Relaxed structures: CrFe3Te4

In CrFe3Te4, every Te atom was replaced by S or Se. Each began in the structure of CrFe3Te4, and the atoms and the lattice relaxed within its symmetry.

CrFe3Te4 (P-43m), spin-polarized, relaxed in r2SCAN (VASP) (doubtful):
{"group": "P-43m", "cell": {"a": 5.904}, "sites": [["Cr", "1b", 0.5, 0.5, 0.5], ["Fe", "3c", 0, 0.5, 0.5], ["Te", "4e", 0.2376, 0.2376, 0.2376]]}

CrFe3Te4 (P-43m), spin-polarized, relaxed in OFR2 (VASP) (doubtful):
{"group": "P-43m", "cell": {"a": 5.827}, "sites": [["Cr", "1b", 0.5, 0.5, 0.5], ["Fe", "3c", 0, 0.5, 0.5], ["Te", "4e", 0.239, 0.239, 0.239]]}

CrFe3S4 (P-43m), spin-polarized, relaxed in r2SCAN (VASP) (doubtful):
{"group": "P-43m", "cell": {"a": 5.401}, "sites": [["Cr", "1b", 0.5, 0.5, 0.5], ["Fe", "3c", 0, 0.5, 0.5], ["S", "4e", 0.2574, 0.2574, 0.2574]]}

CrFe3S4 (P-43m), spin-polarized, relaxed in OFR2 (VASP) (doubtful):
{"group": "P-43m", "cell": {"a": 5.251}, "sites": [["Cr", "1b", 0.5, 0.5, 0.5], ["Fe", "3c", 0, 0.5, 0.5], ["S", "4e", 0.2554, 0.2554, 0.2554]]}

CrFe3Se4 (P-43m), spin-polarized, relaxed in r2SCAN (VASP) (doubtful):
{"group": "P-43m", "cell": {"a": 5.697}, "sites": [["Cr", "1b", 0.5, 0.5, 0.5], ["Fe", "3c", 0, 0.5, 0.5], ["Se", "4e", 0.2583, 0.2583, 0.2583]]}

CrFe3Se4 (P-43m), spin-polarized, relaxed in OFR2 (VASP) (doubtful):
{"group": "P-43m", "cell": {"a": 5.51}, "sites": [["Cr", "1b", 0.5, 0.5, 0.5], ["Fe", "3c", 0, 0.5, 0.5], ["Se", "4e", 0.2492, 0.2492, 0.2492]]}
